Relaxed surfaces of ErCrCoSi2 (Cmme)

Miller indices refer to the conventional cell with roughly a = 10.2 Å, b = 5.5 Å, c = 5.5 Å. A slab's termination, or an adsorbate's site, needn't be the most stable one. Unless it was free, the lattice is the bulk crystal's, which may come from another functional.

A (100) slab (16 Co, 16 Cr, 16 Er and 32 Si atoms, net moment 3.7 μB), relaxed in r2SCAN:
80
Lattice="5.5635 0 0 0 11.1199 0 0 0 35.2925" pbc="T T F"
Er 4.178 6.9 7.978
Er 1.385 9.78 7.978
Si 1.403 7.078 8.713
Si 4.16 9.602 8.713
Si 1.386 1.607 8.956
Si 4.178 3.953 8.956
Cr 2.841 0.024 10.105
Cr 5.499 0.002 10.119
Cr 2.722 5.536 10.105
Cr 0.065 5.558 10.119
Co 0 8.34 10.122
Co 2.782 8.34 10.12
Co 0 2.78 10.233
Co 2.782 2.78 10.232
Si 4.167 7.051 11.384
Si 1.397 9.629 11.384
Si 4.175 1.517 11.486
Si 1.389 4.043 11.486
Er 1.395 6.944 12.621
Er 4.168 9.736 12.621
Er 1.397 1.36 12.668
Er 4.166 4.2 12.668
Si 4.173 7.076 13.825
Si 1.39 9.604 13.825
Si 4.17 1.52 13.883
Si 1.393 4.04 13.883
Co 0 8.34 15.123
Co 2.782 8.34 15.125
Co 0 2.78 15.163
Co 2.782 2.78 15.163
Cr 2.793 5.569 15.15
Cr 5.552 5.568 15.151
Cr 0.011 11.112 15.151
Cr 2.771 11.111 15.15
Si 1.393 1.523 16.449
Si 4.171 4.037 16.449
Si 1.392 7.092 16.427
Si 4.172 9.588 16.427
Er 4.167 1.373 17.643
Er 1.396 4.187 17.643
Er 4.167 6.933 17.65
Er 1.396 9.747 17.65
Si 1.393 7.083 18.843
Si 4.171 9.597 18.843
Si 1.392 1.532 18.865
Si 4.172 4.028 18.865
Cr 2.793 0.009 20.142
Cr 5.552 0.008 20.141
Cr 0.011 5.552 20.141
Cr 2.771 5.551 20.142
Co 0 8.34 20.129
Co 2.782 8.34 20.13
Co 0 2.78 20.169
Co 2.782 2.78 20.168
Si 4.17 7.08 21.41
Si 1.393 9.6 21.41
Si 4.173 1.516 21.467
Si 1.39 4.044 21.467
Er 1.397 6.92 22.625
Er 4.166 9.76 22.625
Er 1.395 1.384 22.671
Er 4.168 4.176 22.671
Si 4.175 7.077 23.806
Si 1.389 9.603 23.806
Si 4.167 1.491 23.909
Si 1.397 4.069 23.909
Co 0 8.34 25.059
Co 2.782 8.34 25.061
Co 0 2.78 25.171
Co 2.782 2.78 25.173
Cr 2.841 5.584 25.188
Cr 5.499 5.562 25.174
Cr 0.065 11.118 25.174
Cr 2.722 11.096 25.188
Si 1.386 7.167 26.337
Si 4.178 9.513 26.337
Si 1.403 1.518 26.579
Si 4.16 4.042 26.579
Er 4.178 1.34 27.315
Er 1.385 4.22 27.315

A (100) slab (8 Co, 8 Cr, 8 Er and 16 Si atoms, net moment 1 μB), relaxed in r2SCAN with the first 20 atoms held:
40
Lattice="5.5635 0 0 0 5.56 0 0 0 34.0845" pbc="T T F"
Er 1.4 1.375 12.643
Er 4.164 4.185 12.643
Si 4.171 1.527 13.851
Si 1.393 4.033 13.851
Cr 0 0 15.145
Cr 2.782 0 15.145
Co 0 2.78 15.145
Co 2.782 2.78 15.145
Si 1.393 1.527 16.438
Si 4.171 4.033 16.438
Er 4.164 1.375 17.646
Er 1.4 4.185 17.646
Si 1.393 1.527 18.854
Si 4.171 4.033 18.854
Cr 0 0 20.148
Cr 2.782 0 20.148
Co 0 2.78 20.148
Co 2.782 2.78 20.148
Si 4.171 1.527 21.441
Si 1.393 4.033 21.441
Er 4.172 1.364 7.972
Er 1.392 4.196 7.972
Si 1.392 1.46 8.736
Si 4.172 4.1 8.736
Co 0 2.78 10.119
Co 2.782 2.78 10.121
Cr 0 0 10.166
Cr 2.782 0 10.164
Si 4.176 1.525 11.442
Si 1.388 4.035 11.442
Er 1.395 1.363 22.641
Er 4.169 4.197 22.641
Si 4.175 1.472 23.842
Si 1.389 4.088 23.842
Co 0 2.78 25.051
Co 2.782 2.78 25.051
Cr 0 0 25.263
Cr 2.782 0 25.266
Si 1.39 1.689 26.319
Si 4.173 3.87 26.319

A (311) slab (20 Co, 20 Cr, 20 Er and 40 Si atoms), relaxed in r2SCAN:
100
Lattice="7.8655 0 0 -3.9402 15.4701 0 0 0 26.7269" pbc="T T F"
Cr 3.951 1.252 7.655
Cr -1.952 8.987 7.655
Si 2.115 6.71 7.846
Si 4.078 14.445 7.847
Co 0.031 1.23 7.976
Si 5.805 6.555 8.043
Co 1.993 8.965 7.976
Si -0.098 14.291 8.043
Er 0.058 4.544 8.408
Er 3.911 4.482 8.417
Er -1.992 12.217 8.417
Er 2.021 12.279 8.408
Si 5.998 2.359 8.468
Si 0.095 10.094 8.468
Si 1.931 2.198 8.619
Si 3.894 9.933 8.619
Cr 0.019 7.604 8.829
Cr 1.982 15.34 8.829
Co 3.947 7.557 8.906
Co -1.956 15.293 8.906
Cr 1.985 6.087 10.212
Co 5.912 6.093 10.243
Co 0.01 13.828 10.243
Cr 3.947 13.822 10.213
Si 5.972 3.803 10.419
Si 0.069 11.538 10.419
Si 1.915 3.682 10.528
Si 3.877 11.417 10.529
Er -0.009 1.492 10.797
Er 3.957 1.507 10.812
Er -1.945 9.242 10.812
Er 1.953 9.227 10.797
Si 4.039 7.014 11.12
Si -1.864 14.749 11.12
Si -0.083 6.882 11.2
Si 1.88 14.617 11.2
Co 0.008 4.599 11.454
Cr 3.944 4.618 11.479
Co 1.971 12.334 11.454
Cr -1.959 12.354 11.479
Co 1.966 3.12 12.735
Cr 5.902 3.109 12.748
Cr 0 10.844 12.748
Co 3.928 10.855 12.735
Si 2.059 0.859 12.941
Si 4.021 8.593 12.941
Si 5.806 0.707 13.053
Si -0.097 8.442 13.054
Er 1.965 6.243 13.351
Er 5.896 6.228 13.376
Er -0.007 13.963 13.376
Er 3.928 13.977 13.351
Si 0.092 4.029 13.673
Si 2.055 11.764 13.673
Si 3.839 3.877 13.786
Si -2.064 11.612 13.786
Cr -0.005 1.627 13.979
Co 3.932 1.615 13.992
Co -1.971 9.35 13.992
Cr 1.958 9.362 13.979
Cr 1.954 0.117 15.248
Cr 3.917 7.852 15.248
Co 5.889 0.136 15.273
Co -0.013 7.871 15.273
Si 0.078 5.589 15.527
Si 2.04 13.324 15.527
Si 3.822 5.457 15.607
Si -2.081 13.192 15.607
Er 1.941 3.229 15.915
Er 5.907 3.244 15.929
Er 0.004 10.979 15.93
Er 3.903 10.964 15.915
Si 3.983 1.054 16.198
Si -1.92 8.788 16.198
Si -0.074 0.933 16.308
Si 1.889 8.668 16.308
Co 1.948 6.378 16.484
Cr 5.876 6.384 16.514
Cr -0.027 14.119 16.514
Co 3.911 14.113 16.484
Co 3.913 4.913 17.821
Co -1.99 12.648 17.821
Cr -0.024 4.866 17.898
Cr 1.938 12.601 17.898
Si 3.967 2.537 18.108
Si -1.936 10.272 18.108
Er 5.84 0.191 18.319
Er 1.987 0.254 18.31
Si -0.1 2.377 18.258
Er -0.063 7.926 18.319
Er 3.949 7.989 18.31
Si 1.862 10.112 18.259
Si 2.055 5.915 18.684
Si 4.018 13.65 18.684
Co 5.867 3.506 18.751
Co -0.036 11.24 18.751
Si 5.745 5.761 18.881
Si -0.158 13.496 18.88
Cr 1.947 3.484 19.072
Cr 3.909 11.219 19.072

A (110) slab (12 Co, 12 Cr, 12 Er and 24 Si atoms), relaxed in r2SCAN:
60
Lattice="5.56 0 0 0 11.4489 0 0 0 28.6139" pbc="T T F"
Si 1.468 3.172 7.638
Si 1.467 8.896 7.638
Cr 5.462 4.953 8.204
Cr 5.462 10.677 8.204
Er 4.163 2.149 8.309
Er 4.163 7.873 8.309
Co 2.674 4.903 8.448
Co 2.674 10.627 8.448
Si 1.518 1.068 8.747
Si 1.518 6.793 8.747
Si 4.024 4.465 10.146
Si 4.024 10.189 10.146
Cr 0.009 0.549 10.617
Cr 0.009 6.274 10.617
Co 2.757 0.582 10.672
Er 1.36 3.392 10.686
Co 2.757 6.307 10.672
Er 1.36 9.117 10.687
Si 4.055 2.345 11.27
Si 4.054 8.07 11.27
Si 1.517 0.084 12.497
Si 1.516 5.808 12.497
Cr 0.008 1.883 13.115
Co 2.78 1.879 13.11
Er 4.19 4.755 13.087
Cr 0.008 7.607 13.115
Co 2.78 7.603 13.111
Er 4.19 10.479 13.087
Si 1.521 3.698 13.666
Si 1.521 9.423 13.667
Si 4.039 1.391 14.947
Si 4.038 7.116 14.947
Er 1.37 0.335 15.527
Co 2.78 3.211 15.503
Cr 5.552 3.207 15.499
Er 1.37 6.059 15.527
Co 2.78 8.935 15.503
Cr 5.552 8.931 15.499
Si 4.043 5.006 16.117
Si 4.043 10.73 16.117
Si 1.506 2.744 17.344
Si 1.505 8.469 17.344
Er 4.2 1.697 17.927
Co 2.803 4.507 17.942
Er 4.2 7.422 17.927
Co 2.803 10.232 17.942
Cr 5.551 4.54 17.997
Cr 5.551 10.265 17.997
Si 1.536 0.625 18.468
Si 1.536 6.349 18.468
Si 4.042 4.021 19.867
Si 4.042 9.746 19.867
Co 2.886 0.187 20.166
Co 2.886 5.911 20.166
Er 1.397 2.941 20.305
Er 1.397 8.665 20.305
Cr 0.098 0.137 20.41
Cr 0.098 5.862 20.41
Si 4.093 1.918 20.976
Si 4.092 7.643 20.975

A (310) slab (16 Co, 16 Cr, 16 Er and 32 Si atoms), relaxed in r2SCAN:
80
Lattice="5.56 0 0 0 19.4601 0 0 0 26.0831" pbc="T T F"
Si 3.936 5.554 7.67
Si 3.935 15.283 7.67
Cr 0.073 3.703 7.98
Cr 0.073 13.433 7.981
Si 4.061 1.75 8.324
Co 2.873 3.717 8.266
Er 4.198 8.5 8.26
Si 4.061 11.48 8.325
Co 2.873 13.446 8.265
Er 4.198 18.23 8.259
Si 1.508 8.03 9.024
Si 1.508 17.76 9.024
Cr 0.025 6.079 9.402
Cr 0.025 15.809 9.402
Er 1.378 1.191 9.498
Co 2.738 6.104 9.466
Er 1.378 10.921 9.498
Co 2.738 15.834 9.466
Si 1.516 4.22 9.928
Si 1.517 13.95 9.928
Si 4.064 0.616 10.486
Si 4.064 10.347 10.486
Er 4.189 3.56 10.897
Cr 0.007 8.473 10.915
Co 2.77 8.469 10.913
Er 4.189 13.29 10.897
Cr 0.007 18.203 10.915
Co 2.77 18.199 10.912
Si 4.038 6.607 11.256
Si 4.038 16.337 11.256
Si 1.502 2.944 11.944
Si 1.502 12.674 11.944
Cr 0.017 1.082 12.325
Co 2.79 1.103 12.325
Er 1.36 5.98 12.324
Cr 0.017 10.812 12.326
Co 2.79 10.833 12.325
Er 1.36 15.711 12.324
Si 1.53 8.974 12.757
Si 1.53 18.704 12.757
Si 4.03 5.341 13.326
Si 4.03 15.072 13.326
Co 2.77 3.482 13.758
Cr 5.543 3.503 13.757
Er 4.2 8.334 13.759
Co 2.77 13.212 13.758
Cr 5.542 13.233 13.758
Er 4.2 18.065 13.759
Si 4.058 1.64 14.139
Si 4.058 11.371 14.139
Si 1.522 7.708 14.827
Si 1.522 17.438 14.827
Er 1.371 1.025 15.186
Co 2.79 5.846 15.171
Cr 5.553 5.842 15.168
Er 1.371 10.755 15.187
Co 2.79 15.576 15.171
Cr 5.553 15.572 15.168
Si 1.496 3.968 15.597
Si 1.496 13.698 15.597
Si 4.043 0.365 16.155
Si 4.044 10.095 16.155
Er 4.182 3.394 16.585
Co 2.822 8.211 16.617
Er 4.182 13.124 16.585
Co 2.822 17.942 16.617
Cr 5.535 8.236 16.681
Cr 5.535 17.966 16.681
Si 4.052 6.285 17.059
Si 4.052 16.015 17.06
Co 2.687 0.868 17.818
Si 1.499 2.835 17.758
Er 1.362 5.815 17.824
Co 2.687 10.598 17.818
Si 1.499 12.565 17.759
Er 1.362 15.545 17.824
Cr 5.487 0.882 18.103
Cr 5.487 10.612 18.103
Si 1.624 8.761 18.413
Si 1.625 18.492 18.413
